Relaxed structures from a DFT study of Mn at the coincidence interface of Ir(111) with β-Si3N4(0001)

They can include metastable forms and reference structures, such as a clean host or a free molecule. Learned potentials proposed many of the starting structures, and made any amorphous part.

A periodic cell (Ir124MnN96Si72, net moment 3.4 μB), relaxed in r2SCAN with the first 67 atoms held:
293
Lattice="13.5935 0 0 -6.7967 11.7723 0 -0.6622 -0.2067 22.9038" pbc="T T T"
Ir -0.175 1.789 1.442
Ir 5.171 1.795 1.435
Ir 10.735 1.868 1.389
Ir 0.954 4.197 1.37
Ir -2.969 6.338 1.383
Ir -3.002 11.196 1.44
Ir -0.253 11.193 1.434
Ir 9.219 4.051 1.47
Ir 7.773 6.46 1.53
Ir -0.32 6.565 1.455
Ir 2.485 6.605 1.521
Ir 5.256 11.116 1.526
Ir -1.621 4.132 1.635
Ir 3.691 4.161 1.587
Ir 6.486 4.155 1.584
Ir -4.312 8.729 1.578
Ir 1.13 8.877 1.57
Ir 3.842 8.855 1.643
Ir -5.702 11.151 1.582
Ir 2.544 11.29 1.57
Ir 2.469 1.737 1.694
Ir 7.839 1.787 1.68
Ir 5.148 6.513 1.658
Ir 6.515 8.815 1.656
Ir -1.596 8.893 1.679
Si 2.797 -0.15 20.997
N 4.523 0.003 20.964
N 11.264 1.145 21
N 2.027 1.412 20.97
N 6.979 1.462 20.963
Si 5.244 1.575 20.997
N 0.154 5.288 21.009
N 8.917 5.367 21.014
N -2.249 8.92 20.965
N 1.953 9.21 21.017
N 6.962 9.413 21.047
Si -1.275 10.36 20.984
Si -1.239 2.528 21.108
Si 9.57 3.732 21.108
N 4.636 4.958 21.062
Si -1.589 5.54 21.111
Si 5.614 6.447 21.135
Si 2.742 7.613 21.112
Si 5.185 9.518 21.121
N -2.284 3.933 21.216
N 4.514 7.858 21.194
N 8.872 -0.081 22.366
Si 10.645 0.282 22.378
Si 7.887 1.444 22.43
Si 1.595 2.211 22.436
N 4.719 2.359 22.413
N 2.426 3.825 22.381
Si 4.23 4.003 22.446
Si 1.222 5.179 22.379
Si 8.481 6.345 22.387
N 6.786 6.453 22.375
N 2.162 6.594 22.355
N -4.546 8.063 22.375
Si -2.733 8.147 22.429
Si -5.604 9.538 22.435
Si 1.342 10.043 22.408
N -0.333 10.408 22.403
N 4.593 10.528 22.363
N -4.419 10.777 22.409
N -0.151 2.511 22.5
N 9.013 2.805 22.5
N -2.12 6.487 22.5
Ir 11.981 1.026 3.637
Ir 1.073 5.692 3.634
Ir 9.275 5.686 3.647
Ir 3.865 0.97 3.739
Ir 6.498 0.971 3.743
Ir -4.335 10.391 3.75
Ir 1.112 10.44 3.75
Ir -1.623 10.465 3.739
Ir 1.071 0.991 3.8
Ir 9.28 1.035 3.808
Ir -0.26 3.344 3.789
Ir 2.428 3.343 3.832
Ir 5.148 3.348 3.756
Ir 7.905 3.368 3.788
Ir 10.622 3.364 3.811
Ir -1.614 5.695 3.788
Ir 3.775 5.711 3.783
Ir 6.529 5.687 3.789
Ir -2.969 8.03 3.808
Ir -0.251 8.044 3.772
Ir 7.906 8.026 3.768
Ir 2.438 8.073 3.77
Ir 5.169 8.061 3.833
Ir 6.55 10.421 3.803
Ir 3.842 10.454 3.763
Ir 7.905 0.227 5.937
Ir -0.278 0.2 6.018
Ir 2.439 0.211 5.975
Ir 5.167 0.217 5.991
Ir 10.635 0.203 5.985
Ir -1.624 2.545 5.977
Ir 1.082 2.555 6.01
Ir 3.811 2.553 5.979
Ir 6.547 2.563 5.972
Ir 9.263 2.587 6.007
Ir -2.991 4.935 5.986
Ir -0.243 4.916 5.972
Ir 2.454 4.931 5.975
Ir 5.151 4.898 5.969
Ir 7.883 4.939 5.993
Ir -4.364 7.266 5.958
Ir -1.609 7.259 5.96
Ir 1.127 7.276 5.978
Ir 3.802 7.282 6.028
Ir 6.525 7.266 6.024
Ir -5.694 9.625 5.978
Ir -2.988 9.624 5.955
Ir -0.267 9.63 5.952
Ir 2.45 9.642 5.959
Ir 5.18 9.627 6.035
Ir -0.245 6.488 8.142
Ir -1.627 8.823 8.123
Ir 1.092 8.838 8.144
Ir -2.982 11.175 8.133
Ir -0.185 11.25 8.141
Ir 2.477 1.75 8.228
Ir 5.193 1.785 8.178
Ir 7.916 1.794 8.184
Ir 10.65 1.792 8.222
Ir -1.604 4.147 8.159
Ir 1.097 4.145 8.204
Ir 3.799 4.133 8.186
Ir 6.541 4.132 8.187
Ir 9.264 4.16 8.225
Ir -3.047 6.533 8.2
Ir 5.155 6.472 8.21
Ir -4.347 8.825 8.232
Ir 3.8 8.836 8.222
Ir 6.517 8.84 8.237
Ir -5.712 11.217 8.229
Ir 2.481 11.202 8.152
Ir -0.272 1.755 8.254
Ir 2.427 6.486 8.344
Ir 7.899 6.522 8.265
Ir 5.173 11.158 8.329
Ir -1.668 5.821 10.248
Ir -1.48 10.415 10.171
Ir 9.29 1.005 10.327
Ir 2.453 3.319 10.344
Ir -0.295 8.034 10.299
Ir -4.337 10.449 10.347
Ir 1.171 10.386 10.346
Ir 3.928 0.908 10.398
Ir 6.714 0.973 10.441
Ir -0.24 3.263 10.413
Ir 5.215 3.289 10.405
Ir 7.953 3.349 10.421
Ir 10.686 3.423 10.418
Ir 6.539 5.689 10.382
Mn 5.062 7.955 10.37
Ir 11.899 0.929 10.486
Ir 1.176 1.055 10.494
Ir 3.796 5.545 10.471
Ir 9.21 5.804 10.506
Ir 7.849 8.106 10.481
Ir 6.586 10.422 10.499
Ir 0.98 5.622 10.576
Ir -2.92 8.2 10.566
Ir 2.301 7.994 10.659
Ir 3.81 10.317 10.651
N 2.17 9.651 11.958
N 6.996 9.297 12.347
Si 5.173 1.828 12.412
N 4.782 7.818 12.436
Si 5.23 9.521 12.447
Si -1.435 10.382 12.437
N 4.325 0.194 12.491
N 11.575 1.085 12.509
N 1.702 1.241 12.497
N 6.809 1.337 12.503
Si -1.177 2.571 12.497
Si 9.376 3.755 12.454
N -2.398 3.863 12.506
N 0.153 5.418 12.519
N 8.989 5.411 12.525
Si -1.571 5.517 12.498
Si 5.788 6.309 12.461
Si 3.238 6.9 12.498
N -2.335 8.895 12.484
Si -4.205 11.551 12.451
N 4.258 5.399 12.642
Si 1.547 10.216 13.638
N 9.072 0.044 13.68
N -0.245 10.325 13.743
Si 10.856 0.212 13.785
Si 7.953 1.416 13.776
Si 1.465 2.299 13.82
N 2.204 3.912 13.767
N -4.573 7.863 13.824
Si -2.822 8.014 13.845
Si -5.593 9.282 13.804
N -0.238 2.614 13.95
N 4.711 2.634 13.876
N 8.947 2.869 13.878
Si 3.915 4.187 13.883
Si 1.161 5.34 13.869
Si 8.383 6.247 13.874
N 6.632 6.325 13.946
N -2.096 6.408 13.903
N 2.245 6.747 13.902
N 4.749 10.354 13.883
N -4.579 10.685 13.903
N 2.005 9.314 15.138
N 4.517 0.014 15.207
Si -1.23 10.329 15.233
N 11.32 1.049 15.275
N 2.003 1.445 15.274
N 6.991 1.443 15.263
Si 5.231 1.658 15.261
Si -1.262 2.507 15.331
Si 9.518 3.739 15.303
N -2.313 3.927 15.297
N 4.489 5.001 15.332
N 0.185 5.392 15.323
N 8.831 5.364 15.325
Si -1.584 5.548 15.328
Si 5.557 6.41 15.33
Si 2.734 7.69 15.264
N 4.51 7.851 15.257
N -2.268 8.887 15.279
N 6.996 9.284 15.267
Si 5.24 9.47 15.302
Si -4.058 11.598 15.283
Si 1.532 10.159 16.635
N 9.044 0.006 16.667
Si 10.809 0.19 16.703
Si 7.994 1.439 16.692
Si 1.518 2.319 16.712
N 4.749 2.51 16.715
N 9.024 2.885 16.746
N 2.24 3.946 16.725
Si 1.198 5.39 16.733
Si 8.322 6.232 16.741
N 2.217 6.851 16.721
N -4.552 7.856 16.728
Si -2.786 8.042 16.717
Si -5.6 9.288 16.712
N -0.236 10.317 16.668
N 4.745 10.341 16.734
N -4.569 10.74 16.718
N -0.253 2.484 16.759
Si 4.006 4.126 16.751
N -2.06 6.421 16.762
N 6.55 6.405 16.764
N 4.516 0.006 18.113
N 11.32 1.044 18.149
N 2.006 1.446 18.147
N 7.009 1.456 18.137
Si 5.235 1.629 18.142
N -2.266 8.893 18.145
N 2.013 9.295 18.107
Si -1.232 10.342 18.118
Si -4.051 11.595 18.145
Si -1.245 2.492 18.196
Si 9.54 3.745 18.189
N -2.287 3.93 18.216
N 4.527 4.979 18.19
N 0.205 5.396 18.171
N 8.801 5.358 18.175
Si -1.565 5.553 18.199
Si 5.558 6.429 18.207
Si 2.746 7.676 18.169
N 4.511 7.859 18.198
N 6.997 9.315 18.161
Si 5.226 9.48 18.186
N 9.05 0 19.612
Si 10.815 0.195 19.585
Si 8.011 1.447 19.57
Si 1.52 2.319 19.582
N -0.253 2.482 19.638
N 4.747 2.496 19.581
N 9.039 2.897 19.635
N 2.253 3.944 19.644
Si 4.036 4.119 19.624
Si 1.201 5.379 19.598
Si 8.32 6.23 19.605
N -2.048 6.415 19.641
N 6.56 6.431 19.635
N 2.248 6.809 19.607
N -4.559 7.859 19.636
Si -2.785 8.034 19.578
Si -5.606 9.312 19.605
Si 1.522 10.142 19.565
N -0.237 10.331 19.554
N 4.727 10.345 19.617
N -4.554 10.738 19.579

A periodic cell (Ir124MnN96Si72, net moment 3.4 μB), relaxed in r2SCAN with the first 67 atoms held:
293
Lattice="13.5935 0 0 -6.7967 11.7723 0 -0.6622 -0.2067 22.9038" pbc="T T T"
Ir -0.175 1.789 1.442
Ir 5.171 1.795 1.435
Ir 10.735 1.868 1.389
Ir 0.954 4.197 1.37
Ir -2.969 6.338 1.383
Ir -3.002 11.196 1.44
Ir -0.253 11.193 1.434
Ir 9.219 4.051 1.47
Ir 7.773 6.46 1.53
Ir -0.32 6.565 1.455
Ir 2.485 6.605 1.521
Ir 5.256 11.116 1.526
Ir -1.621 4.132 1.635
Ir 3.691 4.161 1.587
Ir 6.486 4.155 1.584
Ir -4.312 8.729 1.578
Ir 1.13 8.877 1.57
Ir 3.842 8.855 1.643
Ir -5.702 11.151 1.582
Ir 2.544 11.29 1.57
Ir 2.469 1.737 1.694
Ir 7.839 1.787 1.68
Ir 5.148 6.513 1.658
Ir 6.515 8.815 1.656
Ir -1.596 8.893 1.679
Si 2.797 -0.15 20.997
N 4.523 0.003 20.964
N 11.264 1.145 21
N 2.027 1.412 20.97
N 6.979 1.462 20.963
Si 5.244 1.575 20.997
N 0.154 5.288 21.009
N 8.917 5.367 21.014
N -2.249 8.92 20.965
N 1.953 9.21 21.017
N 6.962 9.413 21.047
Si -1.275 10.36 20.984
Si -1.239 2.528 21.108
Si 9.57 3.732 21.108
N 4.636 4.958 21.062
Si -1.589 5.54 21.111
Si 5.614 6.447 21.135
Si 2.742 7.613 21.112
Si 5.185 9.518 21.121
N -2.284 3.933 21.216
N 4.514 7.858 21.194
N 8.872 -0.081 22.366
Si 10.645 0.282 22.378
Si 7.887 1.444 22.43
Si 1.595 2.211 22.436
N 4.719 2.359 22.413
N 2.426 3.825 22.381
Si 4.23 4.003 22.446
Si 1.222 5.179 22.379
Si 8.481 6.345 22.387
N 6.786 6.453 22.375
N 2.162 6.594 22.355
N -4.546 8.063 22.375
Si -2.733 8.147 22.429
Si -5.604 9.538 22.435
Si 1.342 10.043 22.408
N -0.333 10.408 22.403
N 4.593 10.528 22.363
N -4.419 10.777 22.409
N -0.151 2.511 22.5
N 9.013 2.805 22.5
N -2.12 6.487 22.5
Ir 11.983 1.028 3.636
Ir 1.073 5.694 3.634
Ir 9.277 5.686 3.646
Ir 3.862 0.972 3.743
Ir 6.496 0.972 3.741
Ir 5.149 3.344 3.746
Ir -4.332 10.393 3.742
Ir 1.11 10.445 3.741
Ir -1.622 10.467 3.738
Ir 1.071 0.993 3.797
Ir 9.285 1.032 3.816
Ir -0.259 3.345 3.789
Ir 2.429 3.343 3.83
Ir 7.905 3.367 3.788
Ir 10.624 3.365 3.812
Ir -1.613 5.698 3.787
Ir 3.774 5.712 3.782
Ir 6.53 5.687 3.792
Ir -2.969 8.033 3.809
Ir -0.249 8.048 3.773
Ir 7.908 8.031 3.768
Ir 2.438 8.077 3.772
Ir 5.17 8.065 3.824
Ir 6.552 10.422 3.809
Ir 3.84 10.455 3.762
Ir 7.906 0.228 5.938
Ir -0.274 0.205 6.016
Ir 2.445 0.215 5.967
Ir 5.174 0.22 5.989
Ir 10.631 0.205 5.987
Ir -1.621 2.548 5.979
Ir 1.082 2.555 6.011
Ir 3.815 2.558 5.977
Ir 6.548 2.568 5.974
Ir 9.265 2.589 6.008
Ir -2.991 4.938 5.986
Ir -0.243 4.918 5.973
Ir 2.453 4.931 5.971
Ir 5.152 4.901 5.97
Ir 7.889 4.939 5.99
Ir -4.362 7.27 5.954
Ir -1.607 7.261 5.959
Ir 1.126 7.278 5.977
Ir 3.803 7.284 6.013
Ir 6.53 7.257 5.999
Ir -5.698 9.629 5.99
Ir -2.991 9.628 5.957
Ir -0.263 9.635 5.954
Ir 2.459 9.64 5.971
Ir 5.185 9.632 6.026
Ir -0.247 6.493 8.141
Ir -1.627 8.824 8.121
Ir 1.096 8.843 8.146
Ir -2.973 11.187 8.126
Ir -0.187 11.255 8.145
Ir 2.476 1.755 8.23
Ir 5.193 1.787 8.178
Ir 7.921 1.795 8.192
Ir 10.649 1.799 8.223
Ir -1.606 4.15 8.159
Ir 1.094 4.148 8.201
Ir 3.802 4.137 8.175
Ir 6.544 4.139 8.183
Ir 9.262 4.164 8.22
Ir -3.047 6.537 8.198
Ir 5.159 6.466 8.185
Ir -4.351 8.836 8.233
Ir 3.802 8.842 8.199
Ir 6.513 8.856 8.243
Ir -5.71 11.209 8.231
Ir 2.484 11.201 8.161
Ir -0.269 1.749 8.264
Ir 2.422 6.489 8.341
Ir 7.902 6.53 8.264
Ir 5.176 11.169 8.316
Ir -1.484 10.415 10.178
Ir 9.304 0.993 10.329
Ir 2.461 3.35 10.339
Ir -1.671 5.834 10.25
Ir -0.288 8.033 10.294
Ir 5.058 7.976 10.335
Ir -4.298 10.452 10.333
Ir 3.928 0.92 10.394
Ir 6.72 0.983 10.444
Ir -0.236 3.267 10.418
Ir 5.221 3.29 10.408
Ir 7.947 3.36 10.418
Ir 10.681 3.436 10.42
Ir 6.528 5.693 10.389
Ir 1.158 10.388 10.362
Ir 11.915 0.939 10.474
Ir 1.185 1.073 10.495
Ir 3.804 5.544 10.474
Ir 9.213 5.806 10.505
Ir 7.826 8.139 10.465
Ir 0.967 5.63 10.576
Ir -2.937 8.207 10.592
Mn 6.659 10.458 10.568
Ir 2.313 8.007 10.666
Ir 3.827 10.338 10.659
N 2.165 9.656 11.973
Si 5.168 1.829 12.414
N 6.964 9.377 12.367
Si -1.44 10.386 12.443
Si -4.211 11.542 12.448
N 4.319 0.197 12.49
N 11.573 1.08 12.504
N 1.692 1.233 12.496
N 6.804 1.337 12.505
Si -1.184 2.572 12.495
Si 9.37 3.758 12.455
N -2.404 3.867 12.507
N 0.143 5.42 12.522
N 8.982 5.414 12.525
Si -1.581 5.523 12.501
Si 5.778 6.295 12.474
Si 3.215 6.883 12.506
N 4.766 7.799 12.48
N -2.345 8.901 12.492
Si 5.202 9.497 12.467
N 4.248 5.387 12.645
Si 1.541 10.217 13.645
N 9.064 0.047 13.684
N -0.251 10.325 13.748
Si 10.849 0.208 13.784
Si 7.947 1.418 13.778
Si 1.457 2.292 13.82
N 2.194 3.906 13.768
N -4.593 7.869 13.821
Si -5.622 9.291 13.803
N -0.245 2.61 13.949
N 4.704 2.631 13.88
N 8.941 2.871 13.878
Si 3.905 4.18 13.888
Si 1.148 5.332 13.874
Si 8.377 6.249 13.875
N -2.108 6.412 13.907
N 2.232 6.737 13.911
Si -2.84 8.018 13.85
N 4.719 10.345 13.898
N -4.583 10.682 13.905
N 6.626 6.313 13.954
N 1.996 9.31 15.142
N 4.511 0.013 15.209
Si -1.237 10.328 15.237
N 11.314 1.048 15.274
N 1.996 1.442 15.274
N 6.985 1.444 15.265
Si 5.225 1.656 15.264
Si -1.269 2.505 15.331
Si 9.512 3.74 15.304
N -2.319 3.927 15.297
N 4.48 4.998 15.334
N 0.174 5.387 15.327
N 8.828 5.365 15.326
Si -1.594 5.549 15.33
Si 5.55 6.405 15.335
Si 2.725 7.687 15.268
N 4.502 7.847 15.257
N -2.278 8.888 15.283
N 6.983 9.289 15.277
Si 5.228 9.47 15.311
Si -4.063 11.594 15.283
Si 1.526 10.157 16.637
N 9.038 0.005 16.669
Si 10.803 0.19 16.704
Si 7.989 1.439 16.693
Si 1.512 2.316 16.712
N 4.743 2.508 16.718
N 9.019 2.885 16.746
N 2.233 3.944 16.726
Si 1.191 5.388 16.735
Si 8.318 6.233 16.742
N 2.211 6.848 16.724
N -4.559 7.856 16.729
Si -2.793 8.043 16.72
Si -5.606 9.289 16.714
N -0.241 10.315 16.67
N 4.735 10.34 16.742
N -4.573 10.739 16.72
N -0.258 2.483 16.759
Si 3.999 4.124 16.754
N -2.066 6.421 16.765
N 6.545 6.403 16.767
N 4.512 0.005 18.115
N 11.316 1.044 18.15
N 2.003 1.446 18.147
N 7.006 1.456 18.139
Si 5.232 1.629 18.144
N -2.27 8.893 18.147
N 2.009 9.293 18.108
Si -1.236 10.342 18.12
Si -4.054 11.594 18.145
Si -1.248 2.492 18.197
Si 9.537 3.744 18.189
N -2.29 3.929 18.217
N 4.523 4.978 18.191
N 0.201 5.395 18.173
N 8.798 5.358 18.176
Si -1.569 5.552 18.201
Si 5.554 6.428 18.209
Si 2.742 7.675 18.171
N 4.507 7.858 18.199
N 6.993 9.315 18.165
Si 5.223 9.48 18.19
N 9.048 0 19.613
Si 10.813 0.195 19.586
Si 8.01 1.447 19.57
Si 1.518 2.318 19.582
N -0.255 2.481 19.638
N 4.745 2.495 19.582
N 9.038 2.896 19.635
N 2.252 3.943 19.645
Si 4.034 4.118 19.626
Si 1.2 5.379 19.598
Si 8.318 6.23 19.605
N -2.05 6.415 19.642
N 6.558 6.43 19.635
N 2.246 6.808 19.608
N -4.561 7.859 19.637
Si -2.787 8.033 19.58
Si -5.608 9.312 19.605
Si 1.52 10.142 19.565
N -0.239 10.331 19.555
N 4.725 10.346 19.62
N -4.556 10.737 19.58

A slab (Ir124MnN96Si72, net moment 3.4 μB), relaxed in r2SCAN with the first 67 atoms held:
293
Lattice="13.5935 0 0 -6.7967 11.7723 0 0 0 34.08" pbc="T T F"
N 4.512 0.007 15.265
N 11.263 1.143 15.309
N 2.021 1.412 15.267
N 6.974 1.462 15.267
Si 5.238 1.579 15.294
N 4.63 4.959 15.343
N 0.153 5.286 15.309
N 8.916 5.365 15.309
N -2.256 8.92 15.267
N 1.944 9.202 15.343
N 6.962 9.406 15.343
Si -1.286 10.365 15.294
Si -4.009 11.622 15.294
Si -1.24 2.526 15.41
Si 9.57 3.73 15.41
Si -1.59 5.539 15.41
Si 5.612 6.444 15.424
Si 2.74 7.608 15.424
Si 5.184 9.514 15.424
N 11.308 3.931 15.517
N 4.512 7.856 15.495
Si 10.638 0.276 16.682
Si 7.883 1.437 16.733
Si 1.588 2.211 16.733
N 4.718 2.366 16.71
N 2.419 3.825 16.675
Si 4.221 4.007 16.731
Si 1.216 5.178 16.682
Si 8.479 6.34 16.682
N 6.784 6.451 16.665
N 2.16 6.59 16.665
N -4.545 8.058 16.675
Si -2.731 8.146 16.733
Si 7.99 9.528 16.731
Si 1.325 10.032 16.731
N -0.345 10.422 16.71
N 4.593 10.525 16.665
N -4.431 10.778 16.71
N 2.068 11.683 16.675
N -0.155 2.509 16.801
N 9.012 2.798 16.801
N -2.118 6.487 16.801
Ir 4.514 1.592 18.641
Ir 10.074 1.666 18.585
Ir 0.295 3.995 18.585
Ir 9.963 6.134 18.585
Ir -3.658 10.989 18.641
Ir -0.913 10.986 18.641
Ir -0.835 1.588 18.661
Ir 8.554 3.848 18.661
Ir 7.115 6.255 18.73
Ir -0.98 6.359 18.661
Ir 1.825 6.401 18.73
Ir 4.596 10.91 18.73
Ir 11.308 3.931 18.84
Ir 3.032 3.961 18.783
Ir 5.827 3.951 18.783
Ir 8.624 8.521 18.783
Ir 0.473 8.669 18.783
Ir 7.236 10.947 18.783
Ir 1.879 11.084 18.783
Ir 1.815 1.53 18.889
Ir 7.179 1.582 18.889
Ir 4.49 6.31 18.857
Ir 3.184 8.647 18.857
Ir 5.862 8.61 18.857
Ir -2.255 8.682 18.889
N 4.512 0.007 6.501
N 11.309 3.932 6.52
N 4.512 7.856 6.52
N 11.292 1.085 6.722
N 2.058 1.45 6.714
N 6.989 1.411 6.714
N 4.492 5.014 6.718
N 0.189 5.34 6.722
N 8.852 5.369 6.722
N -2.307 8.933 6.714
N 2.061 9.293 6.718
N 6.983 9.259 6.718
Si 2.811 0.054 6.942
Si 5.403 1.457 6.942
Si -1.474 10.283 6.942
Si 12.12 2.436 6.958
Si 9.608 3.977 6.958
Si -1.395 5.381 6.958
Si 5.325 6.362 6.957
Si 2.812 7.899 6.957
Si 5.399 9.306 6.957
N 9.045 0.006 8.085
Si 10.8 0.193 8.063
Si 8.006 1.433 8.056
Si 1.531 2.321 8.056
N 4.709 2.466 8.139
N 2.246 3.934 8.085
Si 4.002 4.121 8.058
Si 1.207 5.36 8.063
Si 8.326 6.241 8.062
N 9.041 7.855 8.084
Si -2.798 8.041 8.055
Si 8.001 9.281 8.058
Si 1.533 10.165 8.058
N -0.255 10.379 8.139
N -4.513 10.722 8.139
N -0.256 2.537 8.157
N 9.087 2.872 8.157
N -2.092 6.386 8.156
N 6.541 6.459 8.157
N 2.288 6.797 8.157
N 4.707 10.311 8.157
N 4.512 0.007 9.529
N 11.335 1.014 9.581
N 1.974 1.448 9.571
N 7.028 1.485 9.571
Si 5.262 1.638 9.603
Si -1.248 2.469 9.625
Si 9.523 3.765 9.625
N 11.309 3.932 9.559
N 4.535 4.943 9.579
N 0.228 5.413 9.581
N 8.769 5.367 9.581
Si -1.536 5.561 9.625
Si 5.549 6.394 9.625
Si 2.728 7.689 9.624
N 4.512 7.856 9.558
N -2.263 8.861 9.571
N 1.978 9.292 9.579
N 7.023 9.332 9.579
Si 5.26 9.484 9.625
Si -1.247 10.314 9.603
Si -4.072 11.614 9.603
N 9.046 0.005 11.026
Si 10.808 0.187 11.015
Si 8.009 1.441 11.005
Si 1.522 2.319 11.005
N -0.25 2.49 11.048
N 4.749 2.501 11.02
N 9.043 2.89 11.048
N 2.247 3.935 11.026
Si 4.01 4.12 11.016
Si 1.208 5.37 11.015
Si 8.316 6.237 11.015
N -2.054 6.414 11.048
N 6.547 6.411 11.047
N 2.244 6.816 11.047
N 9.04 7.854 11.026
Si -2.792 8.035 11.005
Si 7.998 9.288 11.016
Si 1.528 10.158 11.016
N -0.244 10.328 11.02
N 4.746 10.34 11.047
N -4.563 10.738 11.02
N 4.512 0.007 12.428
N 2 1.444 12.445
N 7.012 1.465 12.445
N -2.273 8.886 12.445
N 11.325 1.044 12.459
Si 5.239 1.629 12.451
Si -1.246 2.493 12.494
Si 9.543 3.751 12.494
N 11.309 3.932 12.507
N 4.529 4.974 12.465
N 0.208 5.39 12.458
N 8.8 5.361 12.459
Si -1.558 5.551 12.494
Si 5.557 6.423 12.495
Si 2.749 7.667 12.495
N 4.512 7.856 12.5
N 2.008 9.281 12.465
N 6.999 9.311 12.465
Si 5.23 9.477 12.495
Si -1.244 10.34 12.451
Si -4.052 11.598 12.451
Si 10.815 0.194 13.895
Si 8.011 1.446 13.879
Si 1.517 2.318 13.879
N -0.255 2.485 13.935
N 4.743 2.499 13.879
N 9.041 2.897 13.935
N 2.251 3.941 13.936
Si 4.031 4.121 13.905
Si 1.199 5.372 13.895
Si 8.319 6.228 13.895
N -2.047 6.413 13.935
N 6.559 6.425 13.922
N 2.25 6.797 13.922
N 9.033 7.855 13.935
Si -2.789 8.03 13.879
Si 7.987 9.306 13.905
Si 1.518 10.139 13.905
N -0.243 10.334 13.878
N 4.727 10.344 13.922
N -4.558 10.734 13.878
N 2.252 11.771 13.935
Ir 11.317 0.82 20.843
Ir 0.403 5.488 20.844
Ir 8.611 5.476 20.843
Ir -4.989 10.187 20.95
Ir 0.42 0.787 20.994
Ir 3.198 0.764 20.952
Ir 5.829 0.761 20.954
Ir 8.604 0.818 21.02
Ir -0.93 3.136 21.002
Ir 1.761 3.137 21.019
Ir 4.486 3.136 20.956
Ir 9.947 3.147 21.003
Ir 7.239 3.153 20.995
Ir -2.28 5.495 21
Ir 3.112 5.493 20.97
Ir 5.865 5.466 20.984
Ir -3.621 7.825 21.02
Ir -0.922 7.84 20.999
Ir 7.253 7.816 20.971
Ir 1.77 7.871 20.983
Ir 4.512 7.851 21.018
Ir 0.448 10.234 20.953
Ir 3.172 10.244 20.969
Ir 5.897 10.217 20.984
Ir -2.286 10.255 20.955
Ir 7.23 0.008 23.181
Ir 0.422 2.349 23.201
Ir 3.15 2.351 23.178
Ir 5.868 2.361 23.195
Ir 8.591 2.37 23.203
Ir 11.303 2.355 23.184
Ir -0.917 4.71 23.186
Ir 1.793 4.724 23.186
Ir 4.499 4.706 23.186
Ir 7.222 4.726 23.194
Ir 9.947 4.72 23.187
Ir -2.273 7.057 23.207
Ir 0.441 7.075 23.204
Ir 3.141 7.075 23.191
Ir 5.87 7.054 23.191
Ir 8.589 7.067 23.197
Ir -3.643 9.42 23.175
Ir -0.92 9.42 23.199
Ir 1.796 9.435 23.188
Ir 4.525 9.426 23.191
Ir 7.241 9.414 23.188
Ir -5.005 11.771 23.198
Ir -2.283 11.764 23.224
Ir 3.157 11.77 23.187
Ir 5.869 11.761 23.193
Ir 1.783 1.582 25.408
Ir 4.505 1.569 25.389
Ir 7.235 1.591 25.409
Ir 9.957 1.578 25.389
Ir 12.66 1.57 25.399
Ir 0.434 3.917 25.387
Ir 3.145 3.927 25.394
Ir 5.868 3.93 25.401
Ir 8.582 3.921 25.4
Ir 11.309 3.927 25.397
Ir -0.924 6.286 25.409
Ir 1.788 6.283 25.404
Ir 4.51 6.28 25.401
Ir 7.235 6.28 25.403
Ir 9.956 6.284 25.398
Mn -2.279 8.639 25.409
Ir 0.431 8.638 25.405
Ir 3.169 8.639 25.399
Ir 5.859 8.635 25.4
Ir 8.602 8.631 25.397
Ir -3.637 10.975 25.394
Ir -0.924 10.989 25.393
Ir 1.8 11.001 25.389
Ir 4.514 11 25.402
Ir 7.227 10.99 25.393
Ir 0.436 0.783 27.578
Ir 3.149 0.788 27.566
Ir 5.876 0.788 27.568
Ir 8.591 0.792 27.572
Ir 11.305 0.788 27.574
Ir -0.93 3.147 27.573
Ir 1.791 3.14 27.576
Ir 4.513 3.14 27.56
Ir 7.223 3.145 27.583
Ir 9.955 3.147 27.574
Ir -2.284 5.502 27.566
Ir 0.439 5.488 27.569
Ir 3.144 5.5 27.569
Ir 5.876 5.495 27.575
Ir 8.592 5.494 27.569
Ir 4.513 7.847 27.582
Ir -3.624 7.857 27.557
Ir -0.942 7.864 27.561
Ir 1.798 7.854 27.568
Ir 7.224 7.852 27.561
Ir -4.997 10.201 27.552
Ir -2.284 10.189 27.56
Ir 0.429 10.201 27.553
Ir 3.152 10.209 27.566
Ir 5.878 10.211 27.572
